Relaxed structures: Tl(0001) on Si-ended La2SiO5(010) (X1 oxyorthosilicate structure)

The metal film is strained to fit the substrate, and the learned potential PET-MAD placed it. DFT then relaxed the substrate's upper half and the film's two nearest planes, with the rest of the film rigid.

The interface (32 La, 80 O, 16 Si and 48 Tl atoms), relaxed in r2SCAN+rVV10:
176
Lattice="7.0313 0 0 1.126 17.612 0 0 0 36.1182" pbc="T T F"
O 0.143 1.628 5.527
O 2.552 3.244 5.532
La 7.262 4.058 5.5
O 5.361 5.213 5.526
O 4.222 10.434 5.527
O 6.63 12.05 5.532
La 4.309 12.864 5.5
O 2.408 14.02 5.526
La 2.354 1.111 5.811
La 6.432 9.917 5.811
O 1.194 8.275 6.487
O 5.273 17.081 6.487
La 3.935 4.529 7.015
La 0.982 13.335 7.015
O 1.504 5.578 7.095
O 5.582 14.384 7.095
La 5.957 1.136 7.429
La 3.005 9.942 7.429
O 6.211 3.433 7.473
O 3.258 12.239 7.473
Si 1.456 7.134 7.601
Si 5.534 15.94 7.601
O 3.751 1.999 7.805
O 0.798 10.805 7.805
O 1.385 1.006 8.055
O 5.463 9.812 8.055
O 2.86 7.541 8.376
O 6.939 16.347 8.376
O 7.349 7.122 8.813
O 4.396 15.928 8.813
Si 2.566 1.809 8.922
Si 6.645 10.615 8.922
La 7.137 4.657 9.191
O 4.874 5.478 9.228
La 4.184 13.463 9.191
O 1.921 14.284 9.228
O 2.184 3.332 9.354
O 6.262 12.138 9.354
La 5.084 7.829 9.542
La 2.131 16.635 9.542
O 6.316 0.836 10.131
O 3.363 9.642 10.131
O 2.873 0.88 10.206
O 6.952 9.687 10.206
La 1.556 7.848 10.911
La 5.635 16.654 10.911
O 5.946 3.371 11.02
La 3.622 4.504 10.999
O 2.994 12.177 11.02
La 7.7 13.31 10.999
O 1.389 5.478 11.103
O 5.468 14.284 11.103
Si 6.129 1.794 11.424
Si 3.176 10.6 11.424
O 3.756 7.014 11.508
O 7.834 15.82 11.508
O 6.229 7.628 11.762
O 3.276 16.434 11.762
O 4.873 1.211 12.289
O 1.92 10.017 12.289
O 0.327 1.808 12.521
O 4.405 10.614 12.521
Si 4.974 7.032 12.609
Si 2.021 15.838 12.609
O 2.736 3.412 12.966
La 0.471 4.349 12.981
O 5.164 5.473 13.045
O 6.815 12.216 12.966
La 4.55 13.155 12.984
O 2.211 14.28 13.049
La 2.554 1.008 13.073
La 6.633 9.815 13.078
O 1.091 7.911 13.906
O 4.693 7.968 13.886
O 5.173 16.712 13.888
O 1.739 16.78 13.88
La 6.086 1.161 14.705
La 3.134 9.971 14.717
O 6.27 3.544 14.792
O 1.84 5.485 14.833
O 3.318 12.35 14.797
O 5.923 14.291 14.825
La 3.974 4.199 14.858
La 1.019 13.005 14.862
Si 1.483 7.045 15.203
Si 5.559 15.85 15.189
O 1.42 1.23 15.25
O 5.5 10.03 15.258
O 3.867 1.739 15.387
O 0.914 10.55 15.399
O 2.668 7.823 16.046
O 6.739 16.634 16.034
Si 2.526 1.705 16.325
O 7.33 6.88 16.343
La 5.079 7.513 16.269
Si 6.602 10.516 16.334
O 4.368 15.684 16.32
La 2.121 16.319 16.259
O 4.883 5.238 16.834
O 1.92 14.051 16.832
O 2.468 3.207 16.929
La 7.308 4.429 16.929
O 6.536 12.018 16.934
La 4.344 13.24 16.945
O 6.609 1.944 17.109
O 3.651 10.745 17.117
O 2.443 0.568 17.521
O 6.518 9.383 17.535
O 2.015 5.601 18.438
O 6.074 14.429 18.422
La 1.75 7.91 18.488
O 4.411 8.011 18.468
La 5.819 16.732 18.469
O 1.451 16.818 18.456
Si 6.416 2.094 18.715
La 3.785 4.332 18.731
Si 3.434 10.898 18.721
La 7.847 13.162 18.736
Si 1.529 0.19 18.95
O 6.247 3.707 18.97
Si 5.6 9.018 18.956
O 3.247 12.51 18.966
O 5.129 1.31 19.269
O 2.152 10.098 19.264
O 0.83 1.59 19.434
O 4.887 10.408 19.443
O 6.746 8.31 19.804
O 3.803 17.085 19.777
Tl 0.365 4.111 21.858
Tl 0.909 9.968 22.021
Tl 5.39 1.123 22.121
Tl 5.915 7.05 22.103
Tl 2.894 12.911 22.058
Tl 6.31 12.905 22.148
Tl 1.163 15.79 22.095
Tl 2.401 6.985 22.239
Tl 4.635 15.848 22.193
Tl 1.906 1.18 22.399
Tl 3.889 4.089 22.361
Tl 4.367 9.95 22.404
Tl 5.861 3.263 24.882
Tl 0.7 6.14 24.908
Tl 1.164 12.063 24.896
Tl 3.029 14.973 24.941
Tl 6.568 14.974 24.915
Tl 0.249 0.264 25.004
Tl 3.831 0.28 25.006
Tl 2.276 3.261 25.002
Tl 4.244 6.22 24.955
Tl 2.615 9.104 25.006
Tl 6.24 9.104 24.987
Tl 4.675 12.09 24.954
Tl 1.984 1.161 27.631
Tl 5.5 1.161 27.631
Tl 0.414 4.096 27.631
Tl 3.929 4.096 27.631
Tl 2.359 7.032 27.631
Tl 5.875 7.032 27.631
Tl 0.789 9.967 27.631
Tl 4.305 9.967 27.631
Tl 2.735 12.902 27.631
Tl 6.25 12.902 27.631
Tl 1.164 15.838 27.631
Tl 4.68 15.838 27.631
Tl 0.163 0.183 30.389
Tl 3.679 0.183 30.389
Tl 2.109 3.118 30.389
Tl 5.625 3.118 30.389
Tl 0.539 6.053 30.389
Tl 4.054 6.053 30.389
Tl 2.484 8.989 30.389
Tl 6 8.989 30.389
Tl 0.914 11.924 30.389
Tl 4.43 11.924 30.389
Tl 2.86 14.859 30.389
Tl 6.375 14.859 30.389

The strained film alone (48 Tl atoms), relaxed in r2SCAN+rVV10:
48
Lattice="7.0313 0 0 1.126 17.612 0 0 0 36.1182" pbc="T T F"
Tl 5.471 1.127 22.21
Tl 0.406 4.088 22.154
Tl 2.403 7.006 22.247
Tl 5.914 7.036 22.193
Tl 0.854 9.958 22.18
Tl 2.822 12.904 22.175
Tl 6.303 12.895 22.209
Tl 1.173 15.807 22.192
Tl 4.679 15.824 22.225
Tl 1.967 1.144 22.313
Tl 3.925 4.079 22.296
Tl 4.351 9.957 22.317
Tl 1.123 12.072 24.947
Tl 0.293 0.304 24.99
Tl 3.838 0.312 24.995
Tl 2.262 3.266 24.98
Tl 5.809 3.262 24.956
Tl 0.713 6.178 24.956
Tl 4.242 6.208 24.97
Tl 2.648 9.125 24.994
Tl 6.212 9.126 24.981
Tl 4.631 12.079 24.971
Tl 3.025 14.997 24.965
Tl 6.55 14.993 24.959
Tl 1.984 1.161 27.631
Tl 5.5 1.161 27.631
Tl 0.414 4.096 27.631
Tl 3.929 4.096 27.631
Tl 2.359 7.032 27.631
Tl 5.875 7.032 27.631
Tl 0.789 9.967 27.631
Tl 4.305 9.967 27.631
Tl 2.735 12.902 27.631
Tl 6.25 12.902 27.631
Tl 1.164 15.838 27.631
Tl 4.68 15.838 27.631
Tl 0.163 0.183 30.389
Tl 3.679 0.183 30.389
Tl 2.109 3.118 30.389
Tl 5.625 3.118 30.389
Tl 0.539 6.053 30.389
Tl 4.054 6.053 30.389
Tl 2.484 8.989 30.389
Tl 6 8.989 30.389
Tl 0.914 11.924 30.389
Tl 4.43 11.924 30.389
Tl 2.86 14.859 30.389
Tl 6.375 14.859 30.389

The substrate's slab alone (32 La, 80 O and 16 Si atoms), relaxed in r2SCAN+rVV10:
128
Lattice="7.0313 0 0 1.126 17.612 0 0 0 36.1182" pbc="T T F"
O 0.143 1.628 5.527
O 2.552 3.244 5.532
La 7.262 4.058 5.5
O 5.361 5.213 5.526
O 4.222 10.434 5.527
O 6.63 12.05 5.532
La 4.309 12.864 5.5
O 2.408 14.02 5.526
La 2.354 1.111 5.811
La 6.432 9.917 5.811
O 1.194 8.275 6.487
O 5.273 17.081 6.487
La 3.935 4.529 7.015
La 0.982 13.335 7.015
O 1.504 5.578 7.095
O 5.582 14.384 7.095
La 5.957 1.136 7.429
La 3.005 9.942 7.429
O 6.211 3.433 7.473
O 3.258 12.239 7.473
Si 1.456 7.134 7.601
Si 5.534 15.94 7.601
O 3.751 1.999 7.805
O 0.798 10.805 7.805
O 1.385 1.006 8.055
O 5.463 9.812 8.055
O 2.86 7.541 8.376
O 6.939 16.347 8.376
O 7.349 7.122 8.813
O 4.396 15.928 8.813
Si 2.566 1.809 8.922
Si 6.645 10.615 8.922
La 7.137 4.657 9.191
O 4.874 5.478 9.228
La 4.184 13.463 9.191
O 1.921 14.284 9.228
O 2.184 3.332 9.354
O 6.262 12.138 9.354
La 5.084 7.829 9.542
La 2.131 16.635 9.542
O 6.316 0.836 10.131
O 3.363 9.642 10.131
O 2.873 0.88 10.206
O 6.952 9.687 10.206
La 1.556 7.848 10.911
La 5.635 16.654 10.911
O 5.946 3.371 11.02
La 3.622 4.504 10.999
O 2.994 12.177 11.02
La 7.7 13.31 10.999
O 1.389 5.478 11.103
O 5.468 14.284 11.103
Si 6.129 1.794 11.424
Si 3.176 10.6 11.424
O 3.756 7.014 11.508
O 7.834 15.82 11.508
O 6.229 7.628 11.762
O 3.276 16.434 11.762
O 4.873 1.211 12.289
O 1.92 10.017 12.289
O 0.327 1.808 12.521
O 4.405 10.614 12.521
Si 4.974 7.032 12.609
Si 2.021 15.838 12.609
O 2.737 3.406 12.946
O 6.816 12.212 12.946
La 0.471 4.35 12.977
O 5.164 5.467 13.022
La 4.55 13.156 12.977
O 2.211 14.273 13.022
La 2.561 1.004 13.056
La 6.639 9.81 13.056
O 1.094 7.897 13.859
O 4.686 7.958 13.886
O 5.172 16.703 13.859
O 1.733 16.764 13.886
La 6.091 1.167 14.704
La 3.138 9.974 14.704
O 6.263 3.549 14.776
La 3.973 4.194 14.817
O 1.836 5.489 14.814
O 3.311 12.355 14.776
La 1.02 13 14.817
O 5.915 14.295 14.814
O 1.428 1.228 15.206
Si 1.47 7.05 15.172
O 5.506 10.034 15.206
Si 5.549 15.856 15.172
O 3.868 1.726 15.393
O 0.916 10.532 15.393
O 2.641 7.838 16.022
O 6.72 16.644 16.022
Si 2.507 1.7 16.305
O 7.308 6.893 16.305
La 5.041 7.525 16.282
Si 6.586 10.506 16.305
O 4.355 15.699 16.305
La 2.088 16.331 16.282
O 4.854 5.231 16.797
O 1.901 14.037 16.797
O 2.46 3.217 16.881
La 7.304 4.441 16.916
O 6.539 12.023 16.881
La 4.351 13.247 16.916
O 6.687 1.969 17.069
O 3.734 10.775 17.069
O 2.379 0.584 17.51
O 6.457 9.39 17.51
O 2.036 5.598 18.441
O 6.115 14.404 18.441
La 1.659 7.945 18.45
O 4.359 8.009 18.465
O 1.407 16.815 18.465
La 5.738 16.751 18.45
La 3.776 4.278 18.614
La 7.855 13.084 18.614
Si 6.387 2.101 18.666
Si 3.434 10.907 18.666
O 6.197 3.717 18.907
O 3.245 12.523 18.907
Si 1.483 0.193 18.97
Si 5.562 8.999 18.97
O 5.03 1.358 19.086
O 2.077 10.164 19.086
O 0.752 1.575 19.453
O 4.831 10.381 19.453
O 6.735 8.275 19.746
O 3.782 17.081 19.746

The strained film alone (48 Tl atoms), relaxed in r2SCAN+rVV10:
48
Lattice="7.0313 0 0 1.126 17.612 0 0 0 36.1182" pbc="T T F"
Tl 2.049 1.181 21.854
Tl 5.565 1.181 21.854
Tl 0.479 4.116 21.854
Tl 3.995 4.116 21.854
Tl 2.425 7.051 21.854
Tl 5.94 7.051 21.854
Tl 0.855 9.987 21.854
Tl 4.37 9.987 21.854
Tl 2.8 12.922 21.854
Tl 6.316 12.922 21.854
Tl 1.23 15.857 21.854
Tl 4.745 15.857 21.854
Tl 0.386 0.388 24.581
Tl 3.901 0.388 24.581
Tl 2.331 3.323 24.581
Tl 5.847 3.323 24.581
Tl 0.761 6.259 24.581
Tl 4.277 6.259 24.581
Tl 2.707 9.194 24.581
Tl 6.222 9.194 24.581
Tl 1.137 12.13 24.581
Tl 4.652 12.13 24.581
Tl 3.082 15.065 24.581
Tl 6.598 15.065 24.581
Tl 2.034 1.21 27.217
Tl 5.55 1.21 27.217
Tl 0.464 4.146 27.217
Tl 3.98 4.146 27.217
Tl 2.41 7.081 27.217
Tl 5.925 7.081 27.217
Tl 0.84 10.017 27.217
Tl 4.355 10.017 27.217
Tl 2.785 12.952 27.217
Tl 6.301 12.952 27.217
Tl 1.215 15.887 27.217
Tl 4.731 15.887 27.217
Tl 0.214 0.232 29.975
Tl 3.73 0.232 29.975
Tl 2.159 3.167 29.975
Tl 5.675 3.167 29.975
Tl 0.589 6.103 29.975
Tl 4.105 6.103 29.975
Tl 2.535 9.038 29.975
Tl 6.051 9.038 29.975
Tl 0.965 11.973 29.975
Tl 4.48 11.973 29.975
Tl 2.91 14.909 29.975
Tl 6.426 14.909 29.975
